Relaxed structures: R-3m PdCoO2(01-12) on I4/mcm TiSb2(112)

6 cells of PdCoO2(01-12) on 2 of TiSb2(112), with [2-1-10] along [11-1]; the film is strained by +2.6% and −1.7% in the plane and −0.3% along its normal. The learned potential PET-MAD placed the film on the substrate, for up to three pairs of terminations. DFT then relaxed up to 6 Å on each side of the interface, with the rest of the substrate held and the rest of the film rigid, and the same atoms of each slab alone.

The interface (30 Co, 60 O, 30 Pd, 40 Sb and 20 Ti atoms), relaxed in r2SCAN+rVV10:
180
Lattice="5.5371 0 0 0 18.8867 0 0 0 38.4" pbc="T T F"
Sb 3.29 2.363 7.696
Sb 3.29 11.806 7.696
Sb 1.455 5.618 8.337
Sb 1.446 8.542 8.333
Sb 1.455 15.062 8.337
Sb 1.446 17.985 8.333
Ti 4.294 4.76 8.611
Ti 4.29 9.406 8.611
Ti 4.294 14.204 8.611
Ti 4.29 18.849 8.611
Sb 0.391 2.358 9.059
Sb 0.391 11.802 9.059
Sb 4.293 7.084 10.18
Sb 4.293 16.527 10.18
Ti 0.256 0.022 10.95
Sb 3.008 0.921 10.949
Sb 3.004 3.798 10.941
Ti 0.256 9.465 10.95
Sb 3.008 10.364 10.949
Sb 3.004 13.241 10.941
Ti 0.252 4.703 10.951
Ti 0.252 14.146 10.951
Sb 1.796 7.083 11.654
Sb 1.796 16.526 11.654
Sb 0.228 2.362 12.654
Sb 0.228 11.806 12.654
Ti 1.76 0 13.407
Ti 1.76 4.722 13.407
Sb 4.529 5.648 13.407
Sb 4.529 8.517 13.407
Ti 1.76 9.443 13.407
Ti 1.76 14.165 13.407
Sb 4.529 15.092 13.407
Sb 4.529 17.96 13.407
Sb 3.267 2.342 14.112
Sb 3.281 11.813 14.11
Sb 1.746 7.036 15.152
Sb 1.706 16.54 15.256
Sb 0.46 3.799 15.82
Ti 3.257 4.638 15.845
Sb 0.488 10.313 15.827
Sb 0.472 13.236 15.842
Ti 3.235 0.031 15.904
Sb 0.467 0.904 15.921
Ti 3.31 9.415 15.868
Ti 3.227 14.146 15.864
Sb 4.765 7.097 16.602
Sb 4.732 16.467 16.819
Sb 3.263 11.712 17.415
Sb 3.221 2.335 17.853
Sb 1.855 5.677 18.121
Sb 2.276 8.479 18.401
Sb 1.843 17.852 18.379
Ti 4.733 18.843 18.433
Ti 4.713 5.03 18.496
Ti 4.703 13.842 18.462
Sb 1.965 14.86 18.489
Sb 0.76 11.444 18.71
Sb 0.526 2.596 18.805
Ti 5.077 8.78 19.208
O 4.586 6.248 20.096
O 4.538 12.847 20.184
O 4.577 0.034 20.324
O 1.854 0.057 20.389
O 1.829 6.273 20.382
O 1.746 12.632 20.441
Co 0.452 7.433 20.775
Co 3.186 7.483 20.753
Pd 4.543 10.795 20.834
Co 3.127 13.904 20.782
Co 0.444 1.214 20.86
Co 3.217 1.206 20.879
Pd 4.583 4.34 20.942
Co 0.41 13.878 20.862
Pd 4.578 16.972 20.866
Pd 1.832 4.344 20.973
Pd 1.822 10.657 21.028
Pd 1.816 16.985 20.991
O 4.6 8.687 21.185
O 1.834 2.358 21.434
O 4.594 2.356 21.431
O 1.816 8.618 21.398
O 4.542 15.033 21.366
O 1.779 15.015 21.46
O 3.212 0.707 22.733
O 3.233 6.995 22.684
O 0.392 13.321 22.729
O 3.198 13.32 22.697
O 0.437 0.693 22.763
O 0.428 6.98 22.764
Co 4.593 1.883 23.25
Co 1.825 8.163 23.221
Co 4.597 8.176 23.216
Co 1.802 14.488 23.244
Co 4.563 14.506 23.221
Co 1.823 1.882 23.251
Pd 0.437 5.056 23.299
Pd 3.217 5.058 23.255
Pd 0.413 11.365 23.268
Pd 3.208 11.366 23.252
Pd 0.426 17.644 23.277
Pd 3.207 17.645 23.255
O 3.207 3.08 23.748
O 0.44 9.373 23.735
O 3.208 9.378 23.723
O 0.438 3.072 23.752
O 0.421 15.678 23.754
O 3.186 15.682 23.75
O 4.584 7.732 25.045
O 1.82 1.432 25.084
O 4.585 1.431 25.083
O 1.822 7.729 25.072
O 1.816 14.021 25.079
O 4.582 14.025 25.062
Co 0.433 2.623 25.577
Co 3.202 2.623 25.577
Pd 1.817 5.769 25.575
Pd 4.586 5.769 25.575
Co 0.433 8.918 25.577
Co 3.202 8.918 25.577
Pd 1.817 12.064 25.575
Pd 4.586 12.064 25.575
Co 0.433 15.214 25.577
Co 3.202 15.214 25.577
Pd 1.817 18.36 25.575
Pd 4.586 18.36 25.575
O 1.818 3.807 26.087
O 4.587 3.807 26.087
O 1.818 10.102 26.087
O 4.587 10.102 26.087
O 1.818 16.398 26.087
O 4.587 16.398 26.087
O 0.434 2.175 27.412
O 3.202 2.175 27.412
O 0.434 8.471 27.412
O 3.202 8.471 27.412
O 0.434 14.766 27.412
O 3.202 14.766 27.412
Pd 0.434 0.217 27.89
Pd 3.203 0.217 27.89
Co 1.817 3.357 27.927
Co 4.586 3.357 27.927
Pd 0.434 6.513 27.89
Pd 3.203 6.513 27.89
Co 1.817 9.652 27.927
Co 4.586 9.652 27.927
Pd 0.434 12.808 27.89
Pd 3.203 12.808 27.89
Co 1.817 15.948 27.927
Co 4.586 15.948 27.927
O 0.434 4.546 28.401
O 3.202 4.546 28.401
O 0.434 10.842 28.401
O 3.202 10.842 28.401
O 0.434 17.137 28.401
O 3.202 17.137 28.401
O 1.817 2.952 29.806
O 4.585 2.952 29.806
O 1.817 9.247 29.806
O 4.585 9.247 29.806
O 1.817 15.543 29.806
O 4.585 15.543 29.806
Pd 1.819 0.928 30.189
Pd 4.588 0.928 30.189
Co 0.432 4.224 30.206
Co 3.201 4.224 30.206
Pd 1.819 7.224 30.189
Pd 4.588 7.224 30.189
Co 0.432 10.52 30.206
Co 3.201 10.52 30.206
Pd 1.819 13.519 30.189
Pd 4.588 13.519 30.189
Co 0.432 16.815 30.206
Co 3.201 16.815 30.206
O 1.816 5.308 30.718
O 4.585 5.308 30.718
O 1.816 11.603 30.718
O 4.585 11.603 30.718
O 1.816 17.899 30.718
O 4.585 17.899 30.718

The strained slab of R-3m PdCoO2(01-12) alone (30 Co, 60 O and 30 Pd atoms), relaxed in r2SCAN+rVV10:
120
Lattice="5.5371 0 0 0 18.8867 0 0 0 24" pbc="T T F"
O 1.837 6.222 6.87
O 4.606 6.222 6.87
O 1.837 12.518 6.87
O 4.606 12.518 6.87
O 1.837 18.813 6.87
O 4.606 18.813 6.87
Co 0.453 1.015 7.376
Co 3.221 1.015 7.376
Pd 1.837 4.307 7.39
Pd 4.606 4.307 7.39
Co 0.453 7.311 7.376
Co 3.221 7.311 7.376
Pd 1.837 10.603 7.39
Pd 4.606 10.603 7.39
Co 0.453 13.607 7.376
Co 3.222 13.606 7.376
Pd 1.837 16.898 7.39
Pd 4.606 16.898 7.39
O 1.837 2.285 7.797
O 4.606 2.285 7.797
O 1.837 8.581 7.797
O 4.606 8.581 7.797
O 1.838 14.876 7.797
O 4.605 14.876 7.797
O 0.453 0.678 9.184
O 3.221 0.678 9.184
O 0.453 6.973 9.184
O 3.221 6.973 9.184
O 0.453 13.269 9.184
O 3.221 13.269 9.184
Co 1.837 1.871 9.652
Co 4.606 1.871 9.652
Pd 0.453 5.013 9.677
Pd 3.221 5.013 9.677
Co 1.837 8.167 9.652
Co 4.606 8.167 9.652
Pd 0.453 11.308 9.677
Pd 3.221 11.308 9.677
Co 1.837 14.463 9.652
Co 4.606 14.463 9.652
Pd 0.453 17.604 9.677
Pd 3.221 17.604 9.677
O 0.453 3.059 10.162
O 3.221 3.059 10.162
O 0.453 9.355 10.162
O 3.221 9.355 10.162
O 0.453 15.65 10.162
O 3.221 15.65 10.161
O 1.837 1.425 11.5
O 4.605 1.425 11.5
O 1.837 7.721 11.5
O 4.605 7.721 11.5
O 1.837 14.016 11.5
O 4.605 14.016 11.5
Co 0.453 2.612 12.002
Co 3.221 2.612 12.002
Pd 1.837 5.758 11.999
Pd 4.605 5.758 11.999
Co 0.453 8.907 12.002
Co 3.221 8.907 12.002
Pd 1.837 12.053 11.999
Pd 4.605 12.053 11.999
Co 0.453 15.203 12.002
Co 3.221 15.203 12.002
Pd 1.837 18.349 11.999
Pd 4.605 18.349 11.999
O 1.838 3.796 12.511
O 4.606 3.796 12.511
O 1.838 10.091 12.511
O 4.606 10.091 12.511
O 1.838 16.387 12.511
O 4.606 16.387 12.511
O 0.454 2.164 13.837
O 3.222 2.164 13.837
O 0.454 8.46 13.837
O 3.222 8.46 13.837
O 0.454 14.755 13.837
O 3.222 14.755 13.837
Pd 0.454 0.206 14.315
Pd 3.222 0.206 14.315
Pd 0.454 6.501 14.315
Pd 3.222 6.501 14.315
Pd 0.454 12.797 14.315
Pd 3.222 12.797 14.315
Co 1.837 3.345 14.351
Co 4.605 3.345 14.351
Co 1.837 9.641 14.351
Co 4.605 9.641 14.351
Co 1.837 15.937 14.351
Co 4.605 15.937 14.351
O 0.453 4.535 14.826
O 3.222 4.535 14.826
O 0.453 10.831 14.826
O 3.222 10.831 14.826
O 0.453 17.126 14.826
O 3.222 17.126 14.826
O 1.837 2.941 16.23
O 4.605 2.941 16.23
O 1.837 9.236 16.23
O 4.605 9.236 16.23
O 1.837 15.532 16.23
O 4.605 15.532 16.23
Pd 1.839 0.917 16.613
Pd 4.607 0.917 16.613
Co 0.452 4.213 16.631
Co 3.22 4.213 16.631
Pd 1.839 7.213 16.613
Pd 4.607 7.213 16.613
Co 0.452 10.508 16.631
Co 3.22 10.508 16.631
Pd 1.839 13.508 16.613
Pd 4.607 13.508 16.613
Co 0.452 16.804 16.631
Co 3.22 16.804 16.631
O 1.836 5.296 17.142
O 4.604 5.296 17.142
O 1.836 11.592 17.142
O 4.604 11.592 17.142
O 1.836 17.888 17.142
O 4.604 17.888 17.142

The interface (30 Co, 60 O, 30 Pd, 40 Sb and 20 Ti atoms), relaxed in r2SCAN+rVV10:
180
Lattice="5.5371 0 0 0 18.8867 0 0 0 38.4" pbc="T T F"
Sb 1.684 4.616 7.255
Sb 1.684 14.059 7.255
Ti 4.495 4.641 7.624
Ti 4.495 14.084 7.624
Sb 0.044 2.223 7.992
Sb 0.044 11.666 7.992
Sb 4.509 7.08 8.932
Sb 4.509 16.524 8.932
Ti 0.26 0.048 9.812
Sb 2.996 0.853 9.767
Ti 0.26 9.492 9.812
Sb 2.996 10.297 9.767
Sb 3.052 3.728 9.893
Ti 0.27 4.645 9.908
Sb 3.052 13.171 9.893
Ti 0.27 14.089 9.908
Sb 1.841 7.092 10.359
Sb 1.841 16.535 10.359
Sb 0.253 2.337 11.578
Sb 0.253 11.781 11.578
Sb 4.502 8.521 12.247
Sb 4.502 17.965 12.247
Ti 1.77 4.754 12.282
Sb 4.536 5.654 12.304
Ti 1.743 9.414 12.283
Ti 1.77 14.198 12.282
Sb 4.536 15.098 12.304
Ti 1.743 18.858 12.283
Sb 3.306 2.361 13.033
Sb 3.306 11.804 13.033
Sb 1.708 7.112 13.984
Sb 1.701 16.546 13.99
Ti 3.229 0.039 14.732
Sb 0.468 0.942 14.736
Ti 3.234 4.755 14.729
Ti 3.243 9.462 14.736
Sb 0.445 13.218 14.713
Ti 3.227 14.139 14.72
Sb 0.482 3.823 14.751
Sb 0.476 10.342 14.798
Sb 4.723 16.565 15.444
Sb 4.761 7.118 15.487
Sb 3.162 2.413 16.505
Sb 3.156 11.78 16.605
Ti 4.691 4.75 17.093
Ti 4.694 14.204 17.112
Sb 1.92 15.129 17.061
Sb 1.934 8.585 17.247
Sb 1.973 18.029 17.188
Ti 4.701 0.069 17.261
Sb 2.017 5.684 17.281
Ti 4.673 9.399 17.272
Sb 0.518 11.784 17.957
Sb 0.575 2.329 18.32
Sb 4.942 16.607 18.725
Sb 4.479 7.052 18.843
Sb 3.161 13.781 19.402
Sb 3.304 1.147 19.461
Ti 0.567 4.802 19.635
Ti 0.42 14.01 19.785
O 4.692 4.222 20.743
O 1.961 4.226 20.759
O 1.871 10.514 20.842
O 4.641 10.508 20.809
O 1.885 16.841 20.755
O 4.58 16.861 20.781
Co 0.493 15.743 21.246
Co 0.551 3.03 21.328
Co 3.318 2.999 21.28
Co 3.216 15.655 21.314
Pd 1.93 6.236 21.371
Pd 4.645 6.237 21.381
Co 0.492 9.452 21.383
Co 3.256 9.454 21.384
Pd 1.85 12.429 21.421
Pd 4.643 12.439 21.372
Pd 1.881 18.739 21.399
Pd 4.674 18.802 21.412
O 1.878 8.222 21.841
O 4.671 14.499 21.836
O 1.916 1.874 21.886
O 4.709 1.893 21.892
O 4.644 8.227 21.864
O 1.821 14.503 21.874
O 0.527 3.554 23.196
O 3.297 3.568 23.187
O 0.497 9.841 23.201
O 3.265 9.845 23.203
O 0.493 16.165 23.246
O 3.264 16.159 23.2
Co 1.911 2.377 23.704
Co 4.676 2.381 23.709
Pd 0.517 5.509 23.702
Pd 3.288 5.5 23.726
Co 1.884 8.657 23.697
Co 4.651 8.659 23.702
Pd 0.491 11.804 23.717
Pd 3.266 11.807 23.727
Co 1.87 14.98 23.707
Co 4.656 14.975 23.698
Pd 0.509 18.099 23.746
Pd 3.275 18.095 23.741
O 0.519 1.191 24.214
O 3.289 1.188 24.215
O 0.502 7.474 24.207
O 3.271 7.476 24.209
O 0.496 13.777 24.213
O 3.265 13.777 24.204
O 1.893 2.832 25.544
O 4.66 2.832 25.546
O 1.889 9.123 25.538
O 4.658 9.123 25.541
O 1.892 15.42 25.546
O 4.654 15.42 25.54
Co 0.506 1.64 26.046
Co 3.275 1.64 26.046
Pd 1.89 4.789 26.043
Pd 4.659 4.789 26.043
Co 0.506 7.935 26.046
Co 3.275 7.935 26.046
Pd 1.89 11.085 26.043
Pd 4.659 11.085 26.043
Co 0.506 14.231 26.046
Co 3.275 14.231 26.046
Pd 1.89 17.381 26.043
Pd 4.659 17.381 26.043
O 1.891 0.456 26.555
O 4.66 0.456 26.555
O 1.891 6.751 26.555
O 4.66 6.751 26.555
O 1.891 13.047 26.555
O 4.66 13.047 26.555
O 0.507 2.088 27.881
O 3.276 2.088 27.881
O 0.507 8.383 27.881
O 3.276 8.383 27.881
O 0.507 14.679 27.881
O 3.276 14.679 27.881
Co 1.89 0.906 28.395
Co 4.659 0.906 28.395
Pd 0.507 4.046 28.359
Pd 3.276 4.046 28.359
Co 1.89 7.202 28.395
Co 4.659 7.202 28.395
Pd 0.507 10.341 28.359
Pd 3.276 10.341 28.359
Co 1.89 13.497 28.395
Co 4.659 13.497 28.395
Pd 0.507 16.637 28.359
Pd 3.276 16.637 28.359
O 0.507 6.012 28.87
O 3.275 6.012 28.87
O 0.507 12.308 28.87
O 3.275 12.308 28.87
O 0.507 18.603 28.87
O 3.275 18.603 28.87
O 1.89 1.311 30.274
O 4.659 1.311 30.274
O 1.89 7.606 30.274
O 4.659 7.606 30.274
O 1.89 13.902 30.274
O 4.659 13.902 30.274
Co 0.505 0.039 30.675
Co 3.274 0.039 30.675
Pd 1.892 3.334 30.657
Pd 4.661 3.334 30.657
Co 0.505 6.334 30.675
Co 3.274 6.334 30.675
Pd 1.892 9.63 30.657
Pd 4.661 9.63 30.657
Co 0.505 12.63 30.675
Co 3.274 12.63 30.675
Pd 1.892 15.926 30.657
Pd 4.661 15.926 30.657
O 1.889 5.25 31.186
O 4.658 5.25 31.186
O 1.889 11.546 31.186
O 4.658 11.546 31.186
O 1.889 17.842 31.186
O 4.658 17.842 31.186

The interface (30 Co, 60 O, 30 Pd, 40 Sb and 20 Ti atoms), relaxed in r2SCAN+rVV10:
180
Lattice="5.5371 0 0 0 18.8867 0 0 0 36" pbc="T T F"
Sb 1.532 5.572 6.525
Sb 1.523 8.592 6.521
Sb 1.532 15.016 6.525
Sb 1.523 18.036 6.521
Ti 4.372 4.785 6.849
Ti 4.369 9.379 6.846
Ti 4.372 14.228 6.849
Ti 4.369 18.822 6.846
Sb 5.509 2.358 7.281
Sb 5.509 11.802 7.281
Sb 4.329 7.084 8.414
Sb 4.329 16.527 8.414
Ti 0.246 0.027 9.139
Sb 2.989 0.929 9.105
Sb 2.985 3.789 9.098
Ti 0.243 4.698 9.142
Ti 0.246 9.471 9.139
Sb 2.989 10.373 9.105
Sb 2.985 13.233 9.098
Ti 0.243 14.141 9.142
Sb 1.812 7.083 9.863
Sb 1.812 16.526 9.863
Sb 0.231 2.362 10.857
Sb 0.231 11.806 10.857
Ti 1.76 0 11.601
Ti 1.76 4.722 11.601
Sb 4.529 5.648 11.601
Sb 4.529 8.517 11.601
Ti 1.76 9.443 11.601
Ti 1.76 14.165 11.601
Sb 4.529 15.092 11.601
Sb 4.529 17.96 11.601
Sb 3.306 2.361 12.35
Sb 3.306 11.804 12.35
Sb 1.74 16.516 13.329
Sb 1.711 7.078 13.378
Sb 0.452 0.96 14.028
Sb 0.507 10.33 14.041
Ti 3.288 14.143 14.037
Ti 3.213 0.038 14.053
Sb 0.455 3.856 14.097
Ti 3.292 9.485 14.085
Sb 0.538 13.226 14.07
Ti 3.212 4.675 14.18
Sb 4.612 7.083 14.635
Sb 4.739 16.534 14.647
Sb 3.393 11.772 15.793
Sb 3.275 2.379 15.952
Ti 4.753 18.864 16.377
Sb 1.966 8.781 16.544
Ti 4.811 14.095 16.498
Sb 2.071 15.023 16.638
Sb 2.042 5.825 16.882
Sb 2.03 18.052 16.903
Sb 0.735 2.091 17.167
Sb 1.077 12.15 17.351
Ti 4.638 4.24 17.683
Sb 4.701 7.157 17.671
Sb 4.778 16.497 17.679
Ti 4.708 10.052 17.799
O 3.381 4.163 19.124
O 3.319 10.479 19.056
O 0.465 4.222 19.157
O 0.446 10.375 19.248
O 0.582 16.699 19.348
O 3.413 16.697 19.341
Co 1.938 5.348 19.625
Pd 3.348 2.198 19.703
Pd 3.264 8.512 19.718
Co 1.868 11.617 19.665
Co 4.656 11.645 19.74
Co 2.002 17.912 19.662
Pd 0.549 2.238 19.767
Co 4.699 5.411 19.77
Pd 0.526 8.462 19.823
Pd 0.57 14.723 19.829
Pd 3.315 14.719 19.789
Co 4.759 17.949 19.817
O 0.623 0.236 20.221
O 3.353 0.227 20.219
O 3.256 12.772 20.217
O 0.586 6.498 20.272
O 3.273 6.522 20.257
O 0.522 12.761 20.284
O 1.937 4.845 21.556
O 4.7 4.849 21.619
O 1.932 11.126 21.605
O 4.677 11.138 21.625
O 1.962 17.457 21.577
O 4.731 17.465 21.629
Pd 1.948 2.906 22.088
Pd 4.71 2.902 22.112
Co 0.561 6.025 22.095
Co 3.308 6.032 22.09
Pd 1.932 9.188 22.111
Pd 4.685 9.191 22.13
Co 0.542 12.313 22.103
Co 3.299 12.325 22.086
Pd 1.947 15.494 22.109
Pd 4.713 15.488 22.116
Co 0.586 18.644 22.083
Co 3.336 18.643 22.083
O 1.957 0.943 22.592
O 4.724 0.94 22.594
O 1.935 7.219 22.596
O 4.703 7.218 22.599
O 1.924 13.521 22.597
O 4.696 13.519 22.596
O 0.555 5.581 23.931
O 3.321 5.581 23.928
O 0.553 11.878 23.939
O 3.321 11.88 23.926
O 0.559 18.177 23.921
O 3.324 18.177 23.921
Co 1.939 0.477 24.43
Co 4.708 0.477 24.43
Pd 0.555 3.623 24.428
Pd 3.323 3.623 24.428
Co 1.939 6.772 24.43
Co 4.708 6.772 24.43
Pd 0.555 9.918 24.428
Pd 3.323 9.918 24.428
Co 1.939 13.068 24.43
Co 4.708 13.068 24.43
Pd 0.555 16.214 24.428
Pd 3.323 16.214 24.428
O 0.555 1.661 24.94
O 3.324 1.661 24.94
O 0.555 7.956 24.94
O 3.324 7.956 24.94
O 0.555 14.252 24.94
O 3.324 14.252 24.94
O 1.94 0.029 26.265
O 4.709 0.029 26.265
O 1.94 6.324 26.265
O 4.709 6.324 26.265
O 1.94 12.62 26.265
O 4.709 12.62 26.265
Pd 1.94 4.367 26.743
Pd 4.709 4.367 26.743
Pd 1.94 10.662 26.743
Pd 4.709 10.662 26.743
Pd 1.94 16.958 26.743
Pd 4.709 16.958 26.743
Co 0.555 1.211 26.78
Co 3.323 1.211 26.78
Co 0.555 7.506 26.78
Co 3.323 7.506 26.78
Co 0.555 13.802 26.78
Co 3.323 13.802 26.78
O 1.94 2.4 27.254
O 4.708 2.4 27.254
O 1.94 8.695 27.254
O 4.708 8.695 27.254
O 1.94 14.991 27.254
O 4.708 14.991 27.254
O 0.554 0.806 28.659
O 3.323 0.806 28.659
O 0.554 7.101 28.659
O 3.323 7.101 28.659
O 0.554 13.397 28.659
O 3.323 13.397 28.659
Pd 0.557 5.078 29.041
Pd 3.325 5.078 29.041
Pd 0.557 11.373 29.041
Pd 3.325 11.373 29.041
Pd 0.557 17.669 29.041
Pd 3.325 17.669 29.041
Co 1.938 2.078 29.059
Co 4.707 2.078 29.059
Co 1.938 8.373 29.059
Co 4.707 8.373 29.059
Co 1.938 14.669 29.059
Co 4.707 14.669 29.059
O 0.554 3.162 29.57
O 3.322 3.162 29.57
O 0.554 9.457 29.57
O 3.322 9.457 29.57
O 0.554 15.753 29.57
O 3.322 15.753 29.57
